Relaxed structures: amorphous Sn44Al32In24 oxide

A learned potential made each cell by melting and quenching, and DFT then relaxed it at 0 K.

A cell of the glass, with its volume free (Al11In9O62Sn16), relaxed in r2SCAN+rVV10:
98
Lattice="10.5812 0 0 0 10.5812 0 0 0 10.5812" pbc="T T T"
In 10.362 1 0.129
O 2.505 6.336 0.175
Sn 6.074 6.632 0.157
O 8.01 7.302 0.402
O 3.684 9.204 0.663
Sn 7.719 3.514 0.866
O 9.439 4.596 0.898
In 1.926 8.09 1.148
O 7.8 9.881 1.33
O 3.365 2.384 1.384
Al 1.684 2.957 1.61
O 0.072 7.21 1.647
O 5.44 0.83 1.894
O 7.026 5.166 1.89
Sn 8.875 6.263 1.864
O 5.189 7.02 1.89
O 1.03 9.869 1.906
O 0.453 1.741 2.123
O 1.439 4.594 2.152
In 9.648 9.193 2.183
In 4.607 9.011 2.432
O 7.789 2.447 2.634
Sn 7.139 0.432 2.837
Sn 4.322 1.957 3.136
O 2.971 7.841 3.241
O 8.483 7.791 3.162
In 5.694 5.711 3.397
Sn 1.54 0.283 3.567
Al 0.585 4.973 3.593
O 9.437 5.394 3.611
O 3.592 10.525 3.642
O 8.952 0.194 3.668
O 4.687 3.889 3.821
O 6.11 9.392 3.822
O 2.482 2.133 3.971
In 9.418 2.276 3.984
O 5.824 1.406 4.468
O 0.376 3.505 4.492
O 0.722 9.176 4.609
O 1.013 6.228 4.786
O 7.079 6.24 4.886
Sn 8.957 6.931 4.919
Sn 2.206 7.855 5.067
O 0.447 1.006 5.157
Al 4.118 4.397 5.441
O 4.541 6.111 5.368
Sn 4.976 9.88 5.422
Al 1.554 2.509 5.574
O 8.284 2.951 5.751
O 2.487 4.119 5.835
O 8.902 8.726 5.769
Al 10.169 10.044 5.909
O 3.155 9.386 5.997
Sn 6.517 2.164 6.204
Al 6.014 6.656 6.22
O 5.966 8.373 6.447
O 5.2 3.635 6.618
O 9.639 5.993 6.603
O 8.877 0.587 6.681
Sn 0.978 5.257 6.718
O 5.878 0.368 6.825
O 2.438 1.563 6.949
O 2.165 6.954 6.949
O 0.484 3.244 6.955
In 7.578 9.529 7.272
O 0.352 9.403 7.44
O 6.753 5.704 7.506
Sn 9.281 2.411 7.602
In 2.25 10.191 8.002
O 7.012 2.48 8.182
Sn 8.589 5.946 8.446
O 1.845 4.904 8.519
O 3.861 8.782 8.496
Sn 1.915 2.686 8.613
O 8.51 8.073 8.552
O 0.111 1.471 8.733
O 9.255 4.089 8.658
Sn 5.635 4.172 8.671
Sn 2.882 6.992 8.89
Al 10.403 8.445 8.965
O 3.929 3.151 9.11
O 7.615 10.433 9.132
O 10.345 6.597 9.245
O 4.721 5.993 9.256
O 1.539 8.486 9.521
O 2.6 0.991 9.667
Al 6.858 1.338 9.657
O 5.212 0.591 9.773
Al 4.698 9.509 9.845
O 7.112 5.057 9.887
O 6.117 8.513 10.06
Al 7.924 9.055 10.251
Al 4.13 1.866 10.378
O 9.794 9.482 10.38
O 8.405 1.876 10.53
O 5.971 2.832 10.543
O 1.173 3.157 10.495
In 0.719 5.221 10.554

A cell of the glass, with its volume free (Al11In9O62Sn16), relaxed in r2SCAN+rVV10:
98
Lattice="10.593 0 0 0 10.593 0 0 0 10.593" pbc="T T T"
O 2.639 10.408 0.44
O 9.517 0.143 0.474
Al 7.206 6.069 0.487
O 7.157 9.448 0.564
O 0.506 3.402 0.948
O 2.908 7.853 0.91
O 8.584 6.94 1.003
Sn 9.462 8.732 1.018
O 5.755 6.948 1.056
O 4.443 4.238 1.226
O 7.288 4.45 1.252
In 0.145 5.633 1.275
Sn 3.809 6.187 1.471
Sn 6.027 2.891 1.639
Al 6.112 8.624 1.711
Al 2.959 9.386 1.769
In 10.138 1.638 1.852
Sn 2.537 3.111 1.87
O 0.325 7.564 1.966
O 4.589 1.693 2.21
O 2.039 5.131 2.352
O 4.606 9.203 2.444
O 1.582 1.474 2.47
O 7.967 2.232 2.525
O 9.692 9.61 2.848
O 9.866 4.836 3.02
O 7.137 8.785 3.102
O 1.824 9.349 3.099
Sn 8.031 4.131 3.356
O 4.007 6.245 3.456
Al 0.324 8.333 3.608
O 3.176 3.413 3.775
O 5.986 3.693 3.753
O 7.252 5.978 3.841
In 8.223 0.069 3.996
O 10.103 1.364 3.979
Sn 1.447 0.421 4.229
Sn 4.609 2.047 4.245
Al 2.599 5.158 4.228
O 9.44 7.326 4.327
Al 7.679 7.709 4.362
O 3.442 0.456 4.51
O 6.19 0.636 4.485
In 4.87 9.44 4.588
Sn 5.456 5.714 4.744
O 1.356 6.851 4.697
Sn 10.172 5.613 4.963
O 8.831 3.996 5.217
O 5.913 7.671 5.195
O 0.51 9.44 5.188
O 1.194 4.365 5.286
O 8.004 9.083 5.485
O 3.737 5.126 5.696
In 9.985 2.41 5.891
O 1.288 1.432 6.016
O 8.56 0.875 6.096
O 3.44 8.817 6.082
O 4.828 2.26 6.193
Sn 1.559 8.169 6.39
O 6.24 5.546 6.637
In 6.576 1.15 6.687
O 10.118 5.482 7.036
O 5.753 9.845 6.953
In 4.965 4.011 7.236
O 10.28 8.039 7.209
Sn 8.902 9.526 7.155
Sn 1.53 4.746 7.268
In 6.067 7.499 7.393
O 6.988 2.969 7.554
O 1.975 6.64 7.693
O 0.461 3.107 7.83
O 10.214 0.145 8.02
Sn 1.413 0.996 7.962
Sn 4.047 9.684 7.955
O 3.074 3.95 8.217
O 7.945 7.963 8.188
O 2.005 9.371 8.186
O 3.335 1.028 8.35
Sn 9.525 6.652 8.63
O 4.463 7.867 8.679
O 7.879 0.248 8.766
O 5.416 4.262 9.349
Sn 7.315 3.551 9.369
O 7.813 5.545 9.434
Al 9.491 0.896 9.468
In 2.178 7.602 9.583
O 0.672 1.566 9.739
O 9.061 2.667 9.725
Al 0.141 3.324 9.719
O 0.044 5.167 9.707
O 5.023 10.559 9.713
Al 3.75 4.15 9.898
O 10.507 7.933 9.921
Al 6.709 0.155 10.085
Al 3.579 0.918 10.173
O 2.888 5.623 10.321
O 6.583 1.948 10.542
O 3.151 2.587 10.564

A cell of the glass, with its volume free (Al13In9O65Sn16), relaxed in r2SCAN+rVV10:
103
Lattice="10.7963 0 0 0 10.7963 0 0 0 10.7963" pbc="T T T"
O 2.737 10.262 0.164
O 9.638 2.738 0.325
Sn 8.809 4.683 0.266
O 9.091 0.322 0.439
O 6.774 4.575 0.43
In 1.031 8.92 0.449
O 3.218 7.945 0.77
O 4.043 3.411 0.905
O 9.82 8.652 0.917
O 6.69 1.52 1.023
O 10.403 5.466 0.999
Al 8.47 1.838 1.318
Sn 6.278 8.041 1.938
Al 9.372 10.062 1.933
O 1.926 2.087 1.956
O 5.031 6.406 1.975
In 2.928 0.084 2.075
Sn 2.966 6.461 2.056
O 8.181 3.442 2.191
O 7.775 6.69 2.227
In 9.928 7.024 2.201
O 0.689 10.425 2.205
O 4.846 9.619 2.314
O 1.302 7.696 2.4
O 7.53 9.826 2.506
O 4.299 1.507 2.598
Sn 6.025 0.569 2.702
Al 3.383 3.106 2.683
In 6.544 4.918 2.651
O 9.241 1.042 2.783
O 2.288 4.753 2.785
Sn 0.387 1.501 3.02
O 4.844 3.99 3.48
O 9.642 9.027 3.532
O 10.394 3.195 3.699
O 7.008 1.898 3.883
Al 8.528 2.97 3.924
O 6.313 8.152 4.001
O 10.478 6.148 4.055
O 3.447 7.316 4.132
In 0.909 9.011 4.15
O 2.773 10.158 4.164
Sn 0.954 4.54 4.324
Al 7.961 8.931 4.25
O 2.52 2.868 4.394
O 7.811 4.573 4.441
Sn 4.526 9.065 4.368
O 5.377 0.093 4.639
O 0.552 0.58 4.834
Sn 8.977 5.825 5.436
In 4.448 3.778 5.466
O 8.475 7.739 5.506
O 7.732 10.058 5.638
Sn 6.838 1.063 5.712
In 2.496 1.174 5.74
O 8.709 2.119 5.686
O 2.095 5.157 5.9
O 10.395 4.465 6.001
O 1.453 8.1 6.034
Sn 3.121 6.941 6.133
O 4.529 8.579 6.338
Sn 10.296 1.196 6.509
O 4.697 5.585 6.473
O 6.287 2.882 6.585
O 3.868 2.299 6.79
O 0.972 2.493 6.849
Al 8.528 8.906 6.924
O 9.96 10.071 6.864
Al 0.933 4.327 7.217
O 8.158 5.511 7.226
O 5.787 0.427 7.341
O 2.076 10.662 7.357
Al 5.466 9.52 7.557
In 8.06 3.404 7.753
O 9.527 7.838 7.943
In 0.596 8.876 7.853
Al 5.214 2.064 7.973
O 7.045 8.797 8.045
O 9.359 1.672 8.237
Al 4.673 5.56 8.231
O 0.318 5.809 8.17
O 3.253 6.73 8.305
O 2.195 4.387 8.466
Al 9.367 6.119 8.501
O 4.246 9.605 8.844
O 6.687 2.371 9.061
O 4.714 4.078 9.131
O 9.257 4.357 9.146
O 5.616 6.763 9.08
Sn 2.6 0.349 9.211
Al 1.726 6.102 9.223
O 4.107 1.704 9.452
Al 7.116 7.67 9.475
O 1.423 7.858 9.514
O 0.538 10.388 9.521
Sn 10.31 1.277 9.933
O 1.471 2.004 9.879
O 8.377 6.593 9.946
Sn 4.21 7.997 9.934
Sn 2.811 3.531 10.111
Sn 5.743 2.966 10.684
O 2.426 5.468 10.789
O 6.164 8.477 10.786

A cell of the glass, with its volume free (Al11In9O62Sn16), relaxed in r2SCAN+rVV10:
98
Lattice="10.7231 0 0 0 10.7231 0 0 0 10.7231" pbc="T T T"
O 1.337 6.071 -0.001
O 10.637 8.98 0.241
O 10.658 1.583 0.374
O 7.224 4.886 0.477
O 5.603 9.934 0.51
O 10.193 4.046 0.835
O 3.538 7.67 1.063
Al 1.11 4.867 1.225
O 7.962 1.887 1.391
O 8.204 9.714 1.414
O 9.075 6.948 1.459
Al 9.607 8.653 1.629
O 6.259 7.22 1.687
O 5.677 3.005 1.78
O 2.105 3.532 1.757
O 4.612 5.355 1.921
Al 6.366 5.45 1.924
Sn 9.807 2.365 1.998
In 6.426 9.146 2.442
Al 6.684 1.861 2.607
Sn 3.873 3.614 2.619
O 0.503 5.656 2.681
Sn 3.844 7.067 3.003
Sn 9.27 5.689 3.05
O 5.854 0.414 3.159
O 3.476 1.654 3.153
O 10.233 8.893 3.203
O 4.491 9.009 3.209
O 10.568 1.195 3.382
O 7.331 5.105 3.391
O 9.531 3.688 3.533
Al 4.053 10.668 3.595
O 2.233 10.343 3.694
O 3.004 5.205 3.848
O 2.065 7.668 3.832
Sn 1.685 1.536 3.998
Al 1.058 9.077 4.001
O 7.467 2.031 4.187
O 4.959 3.482 4.439
O 5.143 6.674 4.513
O 7.103 9.1 4.486
O 1.321 3.335 4.736
In 1.216 5.935 4.703
O 9.842 6.529 4.765
Sn 6.777 3.702 5.207
Sn 6.581 0.368 5.265
O 4.544 0.253 5.353
Sn 10.199 3.324 5.435
Al 6.227 7.702 5.426
In 9.102 8.635 5.477
O 0.35 9.298 5.616
In 3.956 4.934 5.703
O 1.869 1.041 6.032
O 8.501 4.184 6.078
O 7.748 7.113 6.061
O 9.798 1.671 6.496
O 0.228 4.922 6.519
O 5.863 4.925 6.541
O 2.65 6.444 6.471
Al 3.311 0.145 6.606
O 6.642 2.017 6.594
O 7.962 10.402 6.568
O 5.364 8.514 6.658
O 2.655 9.259 6.772
Sn 9.098 5.923 7.047
Al 0.507 0.825 7.115
Al 0.949 8.59 7.23
O 10.149 7.598 7.307
O 3.066 4.021 7.406
Sn 3.806 7.814 7.583
Sn 8.059 1.271 7.889
O 3.678 0.944 8.145
O 0.496 10.065 8.057
Al 5.939 5.18 8.267
In 1.553 5.493 8.354
O 7.613 5.667 8.449
O 0.595 1.7 8.646
O 1.866 7.615 8.562
O 4.742 6.381 8.799
Sn 3.499 2.888 8.951
O 10.1 5.19 8.961
O 8.533 2.8 9.145
O 5.406 3.714 9.111
O 4.299 8.936 9.217
O 6.56 0.863 9.349
O 9.024 10.717 9.293
Sn 10.48 3.228 9.671
O 1.761 3.786 9.655
O 7.326 8.029 9.876
Sn 4.104 0.017 9.996
Sn 0.295 10.719 9.95
In 8.546 6.219 10.244
Sn 7.445 9.974 10.275
In 6.716 2.892 10.517
In 5.269 7.582 10.543
O 2.198 10.2 10.496
O 4.031 1.889 10.605
In 1.847 8.033 10.685
